Relaxed structures from a DFT study of an N dangling bond (backed by two Al and one Ga) near the interface of Si3N4 on the polar faces of Al0.25Ga0.75N

They can include metastable forms and reference structures, such as a clean host or a free molecule. Learned potentials proposed many of the starting structures, and made any amorphous part.

A reaction's end (Al20Ga55H23N146Si50), relaxed in HSE06:
294
Lattice="11.4786 0 0 -0.4415 11.4701 0 -0.3003 -0.2072 23.7841" pbc="T T T"
H 7.316 10.323 0.022
N 10.205 1.205 0.478
N 0.042 6.639 0.535
N 9.177 4.414 0.677
N 6.994 1.984 0.802
N 3.835 2.72 0.833
N 0.753 3.53 0.838
N 6.091 5.031 0.765
N 4.306 11.078 0.769
N 8.309 7.378 0.922
N 5.247 8.047 0.92
N 2.126 8.906 0.872
N 10.563 9.688 0.859
N 1.642 0.432 1.028
N 3.101 5.812 0.966
N 7.476 10.426 1.012
Ga 8.746 2.503 1.244
Ga 10.142 7.862 1.345
Al 9.254 10.977 1.334
Ga 6.541 0.277 1.423
Al 0.402 1.696 1.377
Ga 5.691 3.197 1.399
Ga 10.954 4.88 1.395
Ga 7.836 5.578 1.442
Ga 1.79 7.054 1.384
Ga 3.38 0.904 1.453
Ga 2.581 4.099 1.461
Al 4.766 6.273 1.457
Ga 6.991 8.636 1.548
Ga 3.906 9.334 1.506
Al 0.84 10.191 1.46
N 9.228 10.944 3.249
N 0.353 1.768 3.289
N 8.793 2.521 3.254
N 10.965 4.853 3.309
N 10.103 7.845 3.303
N 6.529 0.208 3.372
N 3.502 0.961 3.397
N 5.664 3.326 3.358
N 2.577 4.058 3.408
N 7.827 5.551 3.366
N 4.828 6.333 3.378
N 1.734 7.115 3.38
N 3.901 9.326 3.43
N 0.862 10.078 3.356
N 6.951 8.617 3.455
Ga 1.689 0.456 3.919
Ga 6.999 2.017 3.929
Al 3.043 5.832 3.924
Ga 10.545 9.651 3.944
Ga 10.096 1.249 3.952
Ga 3.907 2.762 3.995
Ga 0.804 3.53 3.972
Ga 9.204 4.291 3.952
Al 6.091 5.059 3.976
Ga -0.032 6.612 3.999
Ga 8.331 7.344 3.982
Al 5.219 8.082 4.019
Al 2.143 8.856 4.009
Ga 7.454 10.439 3.975
Ga 4.35 11.147 4.044
N 1.696 0.465 5.895
N 10.097 1.23 5.902
N 6.989 1.96 5.902
N 3.896 2.754 5.935
N 0.776 3.549 5.926
N 9.253 4.302 5.902
N 6.109 5.045 5.861
N 3.001 5.845 5.852
N -0.031 6.561 5.948
N 8.336 7.362 5.918
N 5.194 8.13 5.898
N 2.167 8.853 5.908
N 10.535 9.653 5.892
N 7.423 10.457 5.926
N 4.371 11.131 5.993
Al 6.55 0.215 6.536
Ga 8.762 2.501 6.516
Ga 5.67 3.261 6.535
Ga 2.571 4.054 6.526
Al 10.983 4.804 6.528
Ga 7.875 5.559 6.5
Ga 4.775 6.321 6.518
Al 1.724 7.095 6.495
Ga 10.114 7.875 6.539
Ga 6.977 8.646 6.509
Al 3.897 9.366 6.529
Ga 9.211 10.919 6.549
Ga 3.454 0.967 6.567
Ga 0.387 1.741 6.56
Ga 0.833 10.15 6.551
N 6.538 0.217 8.439
N 10.992 4.79 8.422
N 7.827 5.553 8.435
N 1.727 7.095 8.384
N 3.924 9.329 8.417
N 3.424 1.001 8.528
N 0.418 1.701 8.53
N 8.757 2.502 8.457
N 5.632 3.284 8.492
N 2.612 4.008 8.486
N 4.827 6.315 8.476
N 10.106 7.911 8.479
N 6.946 8.626 8.452
N 0.847 10.191 8.523
N 9.212 10.915 8.499
Ga 9.199 4.31 9.03
Ga -0.038 6.603 9.027
Ga 8.314 7.359 9.018
Al 5.223 8.089 9.03
Ga 10.088 1.236 9.11
Ga 6.981 1.999 9.094
Al 3.898 2.758 9.105
Ga 0.844 3.516 9.133
Al 6.107 5.033 9.052
Ga 3.022 5.815 9.092
Ga 2.155 8.857 9.11
Ga 7.427 10.409 9.088
Ga 4.311 11.134 9.066
Al 1.718 0.454 9.169
Ga 10.56 9.694 9.193
N 6.127 4.999 10.945
N 8.341 7.379 10.925
N 5.21 8.083 10.917
N 3.902 2.764 11.004
N 9.195 4.311 10.952
N 2.964 5.841 11.039
N -0.019 6.64 10.95
N 4.265 11.045 11.006
N 1.687 0.451 11.091
N 10.068 1.294 11.053
N 7.037 1.979 11.063
N 0.82 3.496 11.128
N 2.177 8.805 11.077
N 7.43 10.41 11.05
N 10.557 9.753 11.211
Ga 10.967 4.863 11.525
Ga 6.464 0.166 11.593
Al 0.353 1.708 11.647
Al 8.786 2.578 11.576
Ga 5.669 3.228 11.63
Ga 7.86 5.617 11.58
Ga 4.782 6.269 11.558
Ga 10.096 7.898 11.603
Ga 6.981 8.593 11.564
Al 3.925 9.263 11.601
Ga 3.475 0.965 11.706
Al 1.668 7.071 11.675
Ga 2.603 4.057 11.783
Ga 9.13 11.026 11.756
Ga 0.942 10.116 11.865
H 0.236 1.509 13.225
H 3.71 1.122 13.288
N 6.095 0.023 13.426
N 8.94 2.944 13.381
N 6.972 8.271 13.448
N 10.794 5.195 13.451
N 8.073 5.762 13.493
N 5.007 6.099 13.454
N 1.385 7.155 13.546
N 9.983 7.807 13.494
N 4.053 8.684 13.552
N 5.571 3.138 13.733
N 2.947 4.278 13.659
N 9.019 0.004 13.806
N 1.574 9.831 13.811
H 6.541 3.393 13.946
H -0.019 4.533 13.876
Si 9.15 4.562 13.927
H 4.258 9.616 13.944
Si 8.386 7.403 14.002
Si 5.483 7.61 14.039
Si -0.221 6.836 14.11
Si 4.548 4.65 14.216
H 0.449 2.653 14.303
Si 2.378 8.344 14.311
H 9.318 10.984 14.358
Si 5.61 1.353 14.454
Si 6.955 11.195 14.488
Si 8.841 1.726 14.565
N 0.554 3.391 15.009
Si 2.173 3.907 15.125
Si 0.901 10.607 15.105
N 7.263 1.39 15.151
N 1.532 0.808 15.376
N 10.676 10.658 15.518
N 9.202 4.316 15.594
N 3.37 2.748 15.708
N 5.682 7.655 15.75
N 8.451 7.844 15.707
N 4.66 0.48 15.769
N 10.101 1.841 15.76
N 6.586 10.18 15.785
N 4.698 4.84 15.947
N -0.394 6.782 15.86
Si 10.616 3.461 16.023
N 2.804 8.046 16.002
Si -0.094 0.813 16.125
Si 3.026 1.187 16.143
H 9.036 5.105 16.202
N 1.942 5.255 16.254
Si 7.028 8.589 16.285
Si 9.795 7.573 16.734
Si 4.369 7.933 16.744
N 1.278 10.021 16.743
Si 4.532 3.351 16.842
Si 5.266 10.871 16.772
H 6.411 2.062 16.924
Si 0.486 5.752 17.003
Si 3.435 5.399 17.055
Si -0.373 10.201 17.137
Si 2.506 9.163 17.436
N 4.238 9.581 17.368
N 11.065 4.216 17.466
N 5.688 2.368 17.579
H 6.807 6.051 17.697
N -0.15 0.318 17.845
N 2.588 1.364 17.787
N 10.279 8.914 17.756
N 9.398 6.431 17.939
N 4.05 6.707 17.95
N 6.836 0.127 18.026
N 7.074 8.771 18.001
N 3.494 4.012 18.062
H 2.023 0.63 18.186
N 0.598 6.754 18.434
H 8.742 2.149 18.524
Si 7.928 5.995 18.649
Si 7.358 10.366 18.723
Si 2.674 2.736 18.798
Si 10.061 3.895 18.904
Si 5.902 1.288 19.007
N 9.65 2.213 18.974
N 8.355 4.434 19.202
Si 10.565 6.518 19.223
N 2.127 8.841 19.171
Si 10.362 0.686 19.263
N 8.967 10.677 19.334
Si 10.09 9.295 19.445
Si 6.499 8.128 19.565
Si 4.271 6.285 19.669
N 4.983 -0.055 19.809
N 1.302 3.038 19.828
Si 1.602 7.271 19.777
N 10.931 4.984 19.93
N 3.814 2.3 19.982
N 5.421 4.912 20.03
N 2.559 5.867 20.124
N 7.496 6.865 20.099
N 4.894 7.929 20.118
N 6.396 2.491 20.225
N 9.891 7.783 20.16
N 6.638 9.757 20.166
Si 7.103 4.061 20.295
N -0.025 9.908 20.323
N 2.139 0.326 20.354
Si 1.72 10.068 20.395
Si 1.125 4.666 20.467
Si 4.894 3.372 20.613
Si 4.784 9.746 20.646
Si 3.771 0.735 20.654
Si 1.126 1.603 20.901
H -0.391 10.702 20.861
N 10.987 0.936 20.991
Si 8.69 7.38 21.315
H 0.12 8.215 21.319
N 0.689 7.373 21.39
N 3.147 9.896 21.499
Si 7.261 10.093 21.764
N 8.376 0.277 22.02
N 7.347 4.329 22.035
N 0.773 4.833 22.183
N 9.545 6.035 22.21
N 8.198 8.745 22.175
H 7.57 0.828 22.331
N 4.061 0.94 22.334
N 4.507 3.644 22.27
N 5.532 10.152 22.251
Si 9.813 1.255 22.373
N 1.661 2.292 22.398
N 10.108 3.036 22.383
H 5.46 6.142 22.395
Si -0.168 6.245 22.492
H 0.54 10.126 22.558
Si 8.958 4.41 22.687
Si 5.761 4.753 22.793
Si 4.053 10.828 22.8
Si 3.421 2.413 22.896
Si 0.366 3.352 22.897
H 0.714 10.728 22.981
H 1.883 8.695 23.637
H 10.23 9.468 23.622
H 7.959 7.336 23.697
H 4.975 7.893 23.685

A reaction's end (Al20Ga55H23N146Si50), relaxed in HSE06:
294
Lattice="11.4786 0 0 -0.4415 11.4701 0 -0.3003 -0.2072 23.7841" pbc="T T T"
H 7.316 10.323 0.023
N 10.205 1.205 0.478
N 0.043 6.64 0.536
N 9.177 4.415 0.678
N 6.995 1.985 0.803
N 3.835 2.72 0.834
N 0.753 3.531 0.838
N 6.092 5.032 0.765
N 4.307 11.079 0.77
N 8.309 7.378 0.922
N 5.247 8.047 0.92
N 2.126 8.907 0.873
N 10.564 9.688 0.86
N 1.643 0.433 1.028
N 3.102 5.812 0.967
N 7.477 10.426 1.012
Ga 8.747 2.504 1.245
Ga 10.142 7.862 1.345
Al 9.254 10.978 1.335
Ga 6.542 0.278 1.423
Al 0.402 1.696 1.377
Ga 5.691 3.198 1.399
Ga 10.955 4.881 1.396
Ga 7.836 5.579 1.443
Ga 1.79 7.055 1.385
Ga 3.381 0.905 1.454
Ga 2.582 4.1 1.461
Al 4.766 6.274 1.458
Ga 6.992 8.637 1.548
Ga 3.907 9.335 1.506
Al 0.84 10.192 1.461
N 9.229 10.945 3.249
N 0.354 1.769 3.289
N 8.793 2.521 3.255
N 10.966 4.854 3.31
N 10.104 7.845 3.304
N 6.53 0.209 3.373
N 3.503 0.962 3.397
N 5.664 3.327 3.358
N 2.577 4.059 3.408
N 7.828 5.552 3.367
N 4.829 6.333 3.378
N 1.735 7.116 3.38
N 3.901 9.327 3.43
N 0.863 10.079 3.357
N 6.951 8.618 3.456
Ga 1.689 0.457 3.92
Ga 6.999 2.018 3.929
Al 3.044 5.833 3.925
Ga 10.545 9.652 3.945
Ga 10.096 1.25 3.953
Ga 3.908 2.763 3.996
Ga 0.804 3.531 3.973
Ga 9.205 4.292 3.953
Al 6.091 5.06 3.977
Ga -0.032 6.612 4
Ga 8.332 7.345 3.983
Al 5.219 8.082 4.02
Al 2.143 8.856 4.01
Ga 7.454 10.439 3.976
Ga 4.351 11.147 4.045
N 1.696 0.466 5.896
N 10.098 1.231 5.903
N 6.989 1.961 5.902
N 3.897 2.755 5.936
N 0.777 3.549 5.926
N 9.254 4.303 5.903
N 6.109 5.045 5.862
N 3.001 5.846 5.852
N -0.03 6.561 5.949
N 8.337 7.363 5.918
N 5.195 8.131 5.899
N 2.167 8.854 5.908
N 10.536 9.654 5.893
N 7.424 10.458 5.927
N 4.372 11.132 5.993
Al 6.55 0.216 6.537
Ga 8.762 2.502 6.517
Ga 5.671 3.261 6.536
Ga 2.571 4.055 6.527
Al 10.984 4.805 6.528
Ga 7.875 5.56 6.501
Ga 4.776 6.322 6.518
Al 1.724 7.096 6.496
Ga 10.114 7.876 6.54
Ga 6.978 8.647 6.51
Al 3.898 9.367 6.529
Ga 3.455 0.968 6.568
Ga 0.387 1.741 6.561
Ga 0.834 10.151 6.552
Ga 9.211 10.92 6.55
N 6.539 0.218 8.44
N 10.992 4.791 8.423
N 7.828 5.554 8.435
N 1.727 7.096 8.385
N 3.924 9.33 8.418
N 3.425 1.002 8.529
N 0.418 1.702 8.531
N 8.758 2.503 8.458
N 5.633 3.285 8.493
N 2.612 4.009 8.486
N 4.828 6.316 8.477
N 10.107 7.911 8.479
N 6.947 8.627 8.453
N 0.847 10.192 8.524
N 9.212 10.915 8.5
Ga 9.2 4.311 9.03
Ga -0.038 6.603 9.028
Ga 8.314 7.36 9.019
Al 5.224 8.09 9.031
Ga 10.089 1.237 9.111
Ga 6.981 2 9.095
Al 3.899 2.759 9.105
Ga 0.845 3.516 9.133
Al 6.107 5.033 9.053
Ga 3.023 5.815 9.093
Ga 2.155 8.858 9.111
Ga 7.428 10.409 9.089
Ga 4.312 11.135 9.067
Al 1.719 0.455 9.17
Ga 10.561 9.695 9.194
N 6.128 4.999 10.945
N 8.342 7.38 10.926
N 5.211 8.084 10.918
N 3.903 2.765 11.005
N 9.195 4.312 10.953
N 2.964 5.841 11.039
N -0.019 6.641 10.951
N 4.265 11.046 11.007
N 1.687 0.452 11.092
N 10.068 1.295 11.053
N 7.037 1.98 11.064
N 0.82 3.497 11.129
N 2.177 8.806 11.078
N 7.43 10.41 11.051
N 10.557 9.754 11.212
Ga 10.968 4.864 11.526
Ga 6.465 0.167 11.594
Al 0.353 1.708 11.648
Al 8.786 2.578 11.577
Ga 5.669 3.228 11.63
Ga 7.861 5.618 11.581
Ga 4.782 6.27 11.558
Ga 10.097 7.899 11.603
Ga 6.982 8.594 11.564
Al 3.926 9.263 11.602
Ga 3.476 0.966 11.706
Al 1.668 7.071 11.676
Ga 2.604 4.058 11.783
Ga 9.131 11.027 11.756
Ga 0.943 10.116 11.866
H 0.235 1.51 13.226
H 3.711 1.122 13.289
N 6.096 0.024 13.427
N 8.94 2.945 13.382
N 6.973 8.272 13.449
N 10.794 5.195 13.451
N 8.074 5.763 13.494
N 5.008 6.1 13.455
N 1.386 7.155 13.547
N 9.984 7.807 13.495
N 4.053 8.685 13.553
N 5.571 3.138 13.734
N 2.948 4.279 13.66
N 9.02 0.005 13.807
N 1.575 9.832 13.812
H 6.541 3.393 13.947
H -0.02 4.531 13.876
Si 9.151 4.563 13.928
H 4.259 9.617 13.944
Si 8.387 7.404 14.002
Si 5.483 7.611 14.04
Si -0.221 6.836 14.111
Si 4.548 4.651 14.217
H 0.453 2.652 14.306
Si 2.379 8.345 14.312
H 9.319 10.985 14.358
Si 5.611 1.354 14.455
Si 6.956 11.195 14.489
Si 8.842 1.727 14.565
N 0.556 3.391 15.01
Si 2.174 3.908 15.126
Si 0.901 10.608 15.105
N 7.264 1.391 15.151
N 1.533 0.808 15.377
N 10.677 10.659 15.518
N 9.203 4.316 15.595
N 3.371 2.749 15.709
N 8.452 7.845 15.708
N 4.661 0.48 15.769
N 10.102 1.842 15.76
N 5.683 7.656 15.75
N 6.587 10.181 15.786
N 4.699 4.841 15.948
N -0.393 6.782 15.861
Si 10.617 3.461 16.024
N 2.805 8.047 16.003
Si -0.094 0.813 16.126
Si 3.026 1.188 16.143
H 9.036 5.105 16.203
N 1.943 5.256 16.255
Si 7.029 8.59 16.286
Si 9.796 7.574 16.735
Si 4.369 7.933 16.744
N 1.279 10.022 16.744
Si 4.532 3.351 16.843
Si 5.267 10.872 16.773
H 6.412 2.062 16.925
Si 0.487 5.753 17.003
Si 3.436 5.4 17.056
Si -0.372 10.202 17.138
Si 2.507 9.164 17.437
N 4.239 9.582 17.369
N 11.065 4.217 17.467
N 5.688 2.369 17.58
H 6.807 6.052 17.698
N -0.15 0.319 17.846
N 2.588 1.365 17.788
N 10.28 8.914 17.756
N 9.398 6.431 17.94
N 6.837 0.128 18.027
N 4.051 6.708 17.95
N 7.074 8.772 18.002
N 3.495 4.013 18.062
H 2.023 0.631 18.186
N 0.599 6.754 18.434
H 8.742 2.15 18.525
Si 7.929 5.996 18.65
Si 7.358 10.367 18.723
Si 2.674 2.737 18.798
Si 10.062 3.895 18.905
Si 5.902 1.289 19.008
N 9.65 2.214 18.974
N 8.355 4.435 19.202
Si 10.566 6.518 19.224
N 2.127 8.842 19.172
Si 10.362 0.686 19.264
N 8.967 10.677 19.335
Si 10.091 9.296 19.446
Si 6.499 8.129 19.566
Si 4.271 6.286 19.67
N 4.983 -0.054 19.809
N 1.302 3.038 19.828
Si 1.603 7.272 19.777
N 10.932 4.985 19.931
N 3.814 2.3 19.983
N 5.421 4.912 20.031
N 2.559 5.868 20.125
N 7.496 6.866 20.099
N 4.895 7.93 20.118
N 6.397 2.492 20.225
N 9.891 7.784 20.161
N 6.638 9.758 20.166
Si 7.104 4.062 20.296
N -0.024 9.908 20.324
N 2.14 0.326 20.354
Si 1.721 10.069 20.396
Si 1.125 4.666 20.468
Si 4.894 3.373 20.613
Si 4.785 9.747 20.646
Si 3.772 0.735 20.654
Si 1.126 1.604 20.901
H -0.389 10.703 20.862
N 10.987 0.936 20.991
Si 8.691 7.381 21.316
H 0.121 8.216 21.319
N 0.69 7.374 21.391
N 3.147 9.897 21.5
Si 7.262 10.094 21.765
N 8.376 0.278 22.021
N 7.347 4.329 22.035
N 0.773 4.834 22.184
N 9.546 6.036 22.211
N 8.199 8.745 22.176
H 7.57 0.828 22.332
N 4.062 0.941 22.334
N 4.508 3.645 22.27
N 5.533 10.152 22.252
Si 9.814 1.256 22.373
N 1.661 2.292 22.399
N 10.109 3.037 22.383
H 5.46 6.142 22.395
Si -0.167 6.246 22.493
H 0.539 10.129 22.557
Si 8.958 4.41 22.688
Si 5.762 4.753 22.794
Si 4.054 10.828 22.801
Si 3.421 2.414 22.897
Si 0.367 3.353 22.898
H 0.713 10.73 22.982
H 1.883 8.696 23.637
H 10.231 9.469 23.623
H 7.959 7.337 23.697
H 4.976 7.894 23.685
